Relaxed structures: Fm-3m Li2O(111) on Pnma SrZnO2(100)

4 cells of Li2O(111) on 1 of SrZnO2(100), with [10-1] along [010]; the film is strained by +3.3% and +1.2% in the plane and −0.9% along its normal. The learned potential PET-MAD placed the film on the substrate, for up to three pairs of terminations. DFT then relaxed up to 6 Å on each side of the interface, with the rest of the substrate held and the rest of the film rigid, and the same atoms of each slab alone.

The interface (56 Li, 56 O, 14 Sr and 14 Zn atoms), relaxed in r2SCAN+rVV10:
140
Lattice="3.3329 0 0 0 11.318 0 0 0 51.2" pbc="T T F"
O 0.835 5.927 6.542
Zn 2.503 6.968 6.634
Sr 2.502 4.058 7.203
O 2.496 8.292 7.908
O 0.835 2.784 8.308
Zn 2.501 9.787 9.098
Sr 0.833 7.146 9.337
O 2.5 5.163 9.476
O 0.834 10.802 9.528
Sr 2.5 1.43 9.786
Zn 0.834 4.127 9.808
O 2.498 8.424 10.721
O 0.832 2.889 11.264
Sr 0.833 9.835 12.046
Zn 2.5 7.133 12.158
O 2.5 0.456 12.364
O 0.833 6.115 12.478
Zn 0.833 1.474 12.684
Sr 2.5 4.171 12.757
O 2.5 8.575 13.579
O 0.833 2.743 14.159
Sr 0.833 7.147 14.981
Zn 2.5 9.844 15.054
O 2.5 5.202 15.26
O 0.833 10.861 15.374
Zn 0.833 4.185 15.58
Sr 2.5 1.488 15.652
O 2.5 8.402 16.475
O 0.833 2.916 17.054
Zn 2.5 7.133 17.949
Sr 0.833 9.83 17.877
O 2.5 0.456 18.155
O 0.833 6.115 18.269
Zn 0.833 1.474 18.475
Sr 2.5 4.171 18.548
O 2.5 8.575 19.37
O 0.833 2.743 19.95
Sr 0.833 7.147 20.772
Zn 2.5 9.844 20.845
O 2.5 5.202 21.051
O 0.833 10.861 21.165
Zn 0.833 4.18 21.294
Sr 2.5 1.444 21.427
O 2.499 8.465 22.254
O 0.833 2.932 22.806
Sr 0.833 9.837 23.744
O 0.833 6.191 23.789
Zn 2.499 7.266 23.767
O 2.499 0.497 23.906
Sr 2.499 4.354 23.989
Zn 0.833 1.506 24.212
O 2.499 8.598 25.246
O 0.832 2.482 25.886
O 2.498 5.184 26.287
Li 2.498 2.009 26.53
Sr 0.833 7.192 26.462
Zn 0.832 4.252 26.708
Li 2.499 9.479 27.6
Li 0.832 0.775 27.816
O 2.499 7.652 28.385
O 0.832 10.334 28.418
O 2.498 1.726 28.483
Li 2.497 3.625 28.467
O 0.831 4.397 28.641
Li 2.502 5.798 28.85
Li 0.832 8.443 29.051
Li 2.498 11.167 29.125
Li 0.831 2.516 29.228
Li 2.498 7.507 30.372
Li 0.832 10.259 30.417
Li 2.498 1.718 30.53
Li 0.833 4.673 30.453
O 0.832 2.679 31.108
O 2.499 5.591 31.051
O 0.832 8.417 31.07
O 2.498 11.207 31.09
Li 2.499 3.689 31.726
Li 0.832 6.547 31.707
Li 2.499 9.333 31.733
Li 0.832 0.806 31.765
Li 0.832 2.74 33.038
Li 2.499 5.57 33.038
Li 0.832 8.399 33.038
Li 2.499 11.229 33.038
O 0.832 0.854 33.691
O 2.499 3.684 33.691
O 0.832 6.513 33.691
O 2.499 9.343 33.691
Li 2.499 1.797 34.344
Li 0.832 4.627 34.344
Li 2.499 7.456 34.344
Li 0.832 10.286 34.344
Li 0.832 0.854 35.65
Li 2.499 3.684 35.65
Li 0.832 6.513 35.65
Li 2.499 9.343 35.65
O 2.499 1.797 36.303
O 0.832 4.627 36.303
O 2.499 7.456 36.303
O 0.832 10.286 36.303
Li 0.832 2.74 36.956
Li 2.499 5.57 36.956
Li 0.832 8.399 36.956
Li 2.499 11.229 36.956
Li 2.499 1.797 38.262
Li 0.832 4.627 38.262
Li 2.499 7.456 38.262
Li 0.832 10.286 38.262
O 0.832 2.74 38.915
O 2.499 5.57 38.915
O 0.832 8.399 38.915
O 2.499 11.229 38.915
Li 0.832 0.854 39.568
Li 2.499 3.684 39.568
Li 0.832 6.513 39.568
Li 2.499 9.343 39.568
Li 0.833 2.746 40.861
Li 2.5 5.575 40.861
Li 0.833 8.405 40.861
Li 2.5 11.234 40.861
O 0.838 0.862 41.504
O 2.504 3.692 41.504
O 0.838 6.521 41.504
O 2.504 9.351 41.504
Li 2.497 1.807 42.149
Li 0.831 4.636 42.149
Li 2.497 7.465 42.149
Li 0.831 10.295 42.149
Li 0.835 0.873 43.448
Li 2.501 3.702 43.448
Li 0.835 6.532 43.448
Li 2.501 9.361 43.448
O 2.5 1.817 44.098
O 0.834 4.647 44.098
O 2.5 7.476 44.098
O 0.834 10.306 44.098
Li 0.83 2.767 44.708
Li 2.497 5.597 44.708
Li 0.83 8.426 44.708
Li 2.497 11.256 44.708

The strained slab of Fm-3m Li2O(111) alone (56 Li and 28 O atoms), relaxed in r2SCAN+rVV10:
84
Lattice="3.3329 0 0 0 11.318 0 0 0 30.24" pbc="T T F"
Li 0.833 0.833 6.692
Li 2.499 3.662 6.692
Li 0.833 6.492 6.692
Li 2.499 9.322 6.692
O 2.499 1.785 7.298
O 0.833 4.614 7.298
O 2.499 7.444 7.298
O 0.833 10.273 7.298
Li 0.833 2.731 7.955
Li 2.499 5.561 7.955
Li 0.833 8.39 7.955
Li 2.499 11.22 7.955
Li 2.499 1.793 9.26
Li 0.832 4.622 9.26
Li 2.499 7.452 9.26
Li 0.832 10.281 9.26
O 0.832 2.739 9.908
O 2.499 5.569 9.908
O 0.832 8.398 9.908
O 2.499 11.228 9.908
Li 0.832 0.856 10.557
Li 2.498 3.685 10.557
Li 0.832 6.515 10.557
Li 2.498 9.344 10.557
Li 0.832 2.748 11.856
Li 2.498 5.578 11.856
Li 0.832 8.407 11.856
Li 2.498 11.237 11.856
O 0.832 0.862 12.509
O 2.498 3.692 12.509
O 0.832 6.521 12.509
O 2.498 9.351 12.509
Li 2.498 1.805 13.162
Li 0.832 4.635 13.162
Li 2.498 7.464 13.162
Li 0.832 10.294 13.162
Li 0.832 0.862 14.468
Li 2.498 3.692 14.468
Li 0.832 6.521 14.468
Li 2.498 9.351 14.468
O 2.498 1.805 15.121
O 0.832 4.635 15.121
O 2.498 7.464 15.121
O 0.832 10.294 15.121
Li 0.832 2.748 15.774
Li 2.498 5.578 15.774
Li 0.832 8.407 15.774
Li 2.498 11.237 15.774
Li 2.498 1.805 17.08
Li 0.832 4.635 17.08
Li 2.498 7.464 17.08
Li 0.832 10.294 17.08
O 0.832 2.748 17.733
O 2.498 5.578 17.733
O 0.832 8.407 17.733
O 2.498 11.237 17.733
Li 0.832 0.862 18.386
Li 2.498 3.692 18.386
Li 0.832 6.521 18.386
Li 2.498 9.351 18.386
Li 0.833 2.754 19.68
Li 2.499 5.583 19.68
Li 0.833 8.413 19.68
Li 2.499 11.242 19.68
O 0.837 0.87 20.322
O 2.504 3.7 20.322
O 0.837 6.529 20.322
O 2.504 9.359 20.322
Li 2.497 1.815 20.967
Li 0.831 4.644 20.967
Li 2.497 7.473 20.967
Li 0.831 10.303 20.967
Li 0.834 0.881 22.266
Li 2.5 3.71 22.266
Li 0.834 6.54 22.266
Li 2.5 9.369 22.266
O 2.5 1.825 22.916
O 0.833 4.655 22.916
O 2.5 7.484 22.916
O 0.833 10.314 22.916
Li 0.83 2.775 23.526
Li 2.496 5.605 23.526
Li 0.83 8.434 23.526
Li 2.496 11.264 23.526

The interface (56 Li, 56 O, 14 Sr and 14 Zn atoms), relaxed in r2SCAN+rVV10:
140
Lattice="3.3329 0 0 0 11.318 0 0 0 51.2" pbc="T T F"
O 2.501 0.58 6.556
Sr 0.835 10.023 6.778
Zn 0.835 1.593 6.94
O 2.5 8.606 7.735
O 0.831 2.663 8.413
Sr 0.831 7.117 9.159
Zn 2.5 9.799 9.309
O 0.833 10.814 9.385
Zn 0.834 4.197 9.599
O 2.499 5.305 9.565
Sr 2.499 1.556 9.817
O 2.496 8.426 10.674
O 0.832 2.927 11.217
Zn 2.5 7.133 12.1
Sr 0.832 9.834 12.079
O 2.5 0.456 12.306
O 0.833 6.115 12.42
Zn 0.833 1.474 12.626
Sr 2.5 4.171 12.699
O 2.5 8.575 13.521
O 0.833 2.743 14.101
Sr 0.833 7.147 14.923
Zn 2.5 9.844 14.996
O 2.5 5.202 15.202
O 0.833 10.861 15.316
Zn 0.833 4.185 15.522
Sr 2.5 1.488 15.594
O 2.5 8.402 16.417
O 0.833 2.916 16.996
Sr 0.833 9.83 17.819
Zn 2.5 7.133 17.891
O 2.5 0.456 18.097
O 0.833 6.115 18.211
Zn 0.833 1.474 18.418
Sr 2.5 4.171 18.49
O 2.5 8.575 19.312
O 0.833 2.743 19.892
Sr 0.833 7.147 20.714
Zn 2.5 9.844 20.787
O 2.5 5.202 20.993
O 0.833 10.861 21.107
Zn 0.833 4.207 21.247
Sr 2.499 1.465 21.327
O 2.5 8.455 22.257
O 0.833 2.913 22.683
Zn 2.502 7.126 23.733
Sr 0.832 9.81 23.679
O 0.834 6.048 23.761
O 2.5 0.583 23.863
Sr 2.5 4.22 24.024
Zn 0.833 1.566 24.104
O 2.482 8.379 25.223
O 0.834 2.994 25.612
O 0.834 10.918 26.21
Zn 2.503 9.834 26.372
Sr 2.5 1.54 26.645
Li 2.432 7.15 26.733
Li 0.828 4.319 27.209
O 0.844 6.438 28.036
Li 0.837 10.582 28.021
O 2.5 9.531 28.408
O 2.511 3.629 28.475
Li 0.824 8.293 28.526
Li 2.51 5.612 28.633
O 0.843 1.011 28.796
Li 0.844 3.09 29.069
Li 2.512 1.897 29.313
Li 2.503 11.166 29.332
Li 0.841 6.565 30.221
Li 2.501 9.125 30.27
Li 2.508 3.949 30.421
Li 0.841 0.929 30.663
O 0.837 8.422 31.026
O 0.84 2.866 31.075
O 2.507 5.674 31.057
O 2.507 0.067 31.155
Li 0.84 4.785 31.732
Li 2.506 7.473 31.713
Li 0.837 10.281 31.695
Li 2.506 1.965 31.805
Li 0.839 2.823 33.041
Li 2.506 5.653 33.041
Li 0.839 8.482 33.041
Li 2.506 11.312 33.041
O 2.506 1.88 33.694
O 0.839 4.71 33.694
O 2.506 7.539 33.694
O 0.839 10.369 33.694
Li 0.839 0.937 34.347
Li 2.506 3.767 34.347
Li 0.839 6.596 34.347
Li 2.506 9.426 34.347
Li 2.506 1.88 35.653
Li 0.839 4.71 35.653
Li 2.506 7.539 35.653
Li 0.839 10.369 35.653
O 0.839 0.937 36.306
O 2.506 3.767 36.306
O 0.839 6.596 36.306
O 2.506 9.426 36.306
Li 0.839 2.823 36.959
Li 2.506 5.653 36.959
Li 0.839 8.482 36.959
Li 2.506 11.312 36.959
Li 0.839 0.937 38.265
Li 2.506 3.767 38.265
Li 0.839 6.596 38.265
Li 2.506 9.426 38.265
O 0.839 2.823 38.918
O 2.506 5.653 38.918
O 0.839 8.482 38.918
O 2.506 11.312 38.918
Li 2.506 1.88 39.571
Li 0.839 4.71 39.571
Li 2.506 7.539 39.571
Li 0.839 10.369 39.571
Li 0.84 2.818 40.864
Li 2.507 5.647 40.864
Li 0.84 8.477 40.864
Li 2.507 11.306 40.864
O 2.511 1.872 41.507
O 0.845 4.701 41.507
O 2.511 7.531 41.507
O 0.845 10.36 41.507
Li 0.838 0.928 42.152
Li 2.505 3.757 42.152
Li 0.838 6.587 42.152
Li 2.505 9.416 42.152
Li 2.508 1.862 43.451
Li 0.842 4.691 43.451
Li 2.508 7.521 43.451
Li 0.842 10.35 43.451
O 0.841 0.917 44.101
O 2.507 3.747 44.101
O 0.841 6.576 44.101
O 2.507 9.405 44.101
Li 0.837 2.797 44.711
Li 2.504 5.626 44.711
Li 0.837 8.456 44.711
Li 2.504 11.285 44.711
